Relaxed structures: Pnnm PtGe2(010) on R-3m LaCuO2(01-12)

4 cells of PtGe2(010) on 3 of LaCuO2(01-12), with [001] along [01-1-1]; the film is strained by +3.0% and −0.2% in the plane and −0.9% along its normal. The learned potential PET-MAD placed the film on the substrate, for up to three pairs of terminations. DFT then relaxed up to 6 Å on each side of the interface, with the rest of the substrate held and the rest of the film rigid, and the same atoms of each slab alone.

The interface (18 Cu, 32 Ge, 18 La, 36 O and 16 Pt atoms), relaxed in r2SCAN+rVV10:
120
Lattice="0 6.0539 0 -11.4957 0 0 0 0 43.2" pbc="T T F"
O -11.492 4.649 7.232
O -7.66 4.649 7.232
O -3.828 4.649 7.232
La -9.576 5.849 7.716
La -5.744 5.849 7.716
La -1.912 5.849 7.716
Cu -11.489 2.964 7.808
Cu -7.657 2.964 7.808
Cu -3.825 2.964 7.808
O -11.491 1.242 8.311
O -7.659 1.242 8.311
O -3.827 1.242 8.311
O -9.575 5.856 10.066
O -5.743 5.856 10.066
O -1.911 5.856 10.066
La -7.663 1.182 10.71
La -3.832 1.182 10.71
La 0 1.182 10.71
Cu -9.576 4.185 10.736
Cu -5.744 4.185 10.736
Cu -1.912 4.185 10.736
O -9.579 2.508 11.38
O -5.747 2.508 11.38
O -1.915 2.508 11.38
O -7.664 1.064 13.144
O -3.832 1.064 13.144
O 0 1.064 13.144
La -9.58 2.416 13.801
La -5.748 2.416 13.801
La -1.916 2.416 13.801
Cu -7.664 5.443 13.801
Cu -3.832 5.443 13.801
Cu 0 5.443 13.801
O -7.664 3.768 14.459
O -3.832 3.768 14.459
O 0 3.768 14.459
O -9.58 2.276 16.233
O -5.748 2.276 16.233
O -1.916 2.276 16.233
Cu -9.58 0.602 16.89
Cu -5.748 0.602 16.89
Cu -1.916 0.602 16.89
La -7.664 3.629 16.89
La -3.832 3.629 16.89
La 0 3.629 16.89
O -9.58 4.981 17.548
O -5.748 4.981 17.548
O -1.916 4.981 17.548
O -7.653 3.496 19.325
O -0.054 3.506 19.339
O -3.817 3.551 19.33
Cu -7.664 1.814 19.926
Cu -0.026 1.84 20.007
Cu -3.845 1.905 20.024
La -9.606 4.815 19.96
La -5.732 4.855 20
La -1.943 4.934 19.996
O -7.677 0.135 20.552
O -11.488 0.17 20.672
O -3.883 0.269 20.728
O -9.596 4.71 22.366
O -5.628 4.823 22.413
O -2.076 4.892 22.378
La -7.747 0.066 22.925
Cu -9.576 3.04 23.026
La -11.437 0.009 23.063
La -3.864 0.193 23.126
Cu -1.873 3.276 23.201
Cu -5.923 3.257 23.331
O -9.606 1.31 23.398
O -1.75 1.518 23.745
O -6.075 1.504 23.948
Ge -7.039 4.331 25.464
Ge -1.278 4.409 25.54
Ge -1.462 1.427 25.662
Ge -6.854 1.498 25.74
Pt -8.886 2.929 26.314
Pt -3.164 5.841 26.343
Pt -8.748 5.967 26.26
Pt -3.131 3.037 26.424
Ge -10.744 1.379 26.938
Ge -5.12 4.433 27.01
Ge -10.706 4.484 27.023
Ge -4.888 1.415 27.128
Ge -7.917 2.92 28.603
Ge -2.139 5.933 28.614
Ge -7.887 5.978 28.585
Ge -2.135 2.954 28.658
Pt -5.991 1.423 29.34
Pt -0.277 1.405 29.259
Pt -6.048 4.444 29.335
Pt -0.223 4.448 29.348
Ge -9.897 2.905 30.106
Ge -4.156 2.958 30.121
Ge -4.148 5.937 30.105
Ge -9.879 5.976 30.093
Ge -7.034 1.415 31.612
Ge -1.286 1.415 31.612
Ge -7.034 4.442 31.612
Ge -1.286 4.442 31.612
Pt -8.891 2.929 32.414
Pt -3.143 2.929 32.414
Pt -8.891 5.955 32.414
Pt -3.143 5.955 32.414
Ge -10.786 1.414 33.126
Ge -5.038 1.414 33.126
Ge -10.786 4.441 33.126
Ge -5.038 4.441 33.126
Ge -7.815 2.924 34.697
Ge -2.067 2.924 34.697
Ge -7.815 5.951 34.697
Ge -2.067 5.951 34.697
Pt -5.957 1.413 35.412
Pt -0.209 1.413 35.412
Pt -5.957 4.44 35.412
Pt -0.209 4.44 35.412
Ge -9.881 2.929 36.05
Ge -4.133 2.929 36.05
Ge -9.881 5.956 36.05
Ge -4.133 5.956 36.05

The strained slab of Pnnm PtGe2(010) alone (32 Ge and 16 Pt atoms), relaxed in r2SCAN+rVV10:
48
Lattice="0 6.0539 0 -11.4957 0 0 0 0 24" pbc="T T F"
Ge -7.113 4.511 6.65
Ge -1.365 4.51 6.649
Ge -7.131 1.483 7.251
Ge -1.384 1.484 7.251
Pt -8.919 3.106 7.622
Pt -3.172 3.106 7.622
Pt -8.92 5.915 7.623
Pt -3.172 5.915 7.622
Ge -10.909 4.51 8.24
Ge -5.161 4.511 8.24
Ge -10.687 1.484 8.296
Ge -4.939 1.483 8.296
Ge -7.971 3.022 9.876
Ge -2.224 3.022 9.876
Ge -7.971 6.001 9.876
Ge -2.224 6.001 9.876
Pt -6.092 1.485 10.547
Pt -0.344 1.485 10.547
Pt -6.085 4.512 10.59
Pt -0.337 4.512 10.59
Ge -9.971 3.001 11.361
Ge -4.224 3.001 11.361
Ge -9.972 6.023 11.361
Ge -4.223 6.023 11.361
Ge -7.108 1.487 12.865
Ge -1.361 1.487 12.865
Ge -7.108 4.514 12.865
Ge -1.361 4.514 12.865
Pt -8.966 3.001 13.668
Pt -3.218 3.001 13.668
Pt -8.966 6.027 13.668
Pt -3.218 6.027 13.668
Ge -10.861 1.486 14.38
Ge -5.113 1.486 14.38
Ge -10.861 4.513 14.38
Ge -5.113 4.513 14.38
Ge -7.89 2.996 15.95
Ge -2.142 2.996 15.95
Ge -7.89 6.023 15.95
Ge -2.142 6.023 15.95
Pt -6.031 1.485 16.665
Pt -0.284 1.485 16.665
Pt -6.031 4.512 16.665
Pt -0.284 4.512 16.665
Ge -9.956 3.001 17.304
Ge -4.208 3.001 17.304
Ge -9.956 6.028 17.304
Ge -4.208 6.028 17.304
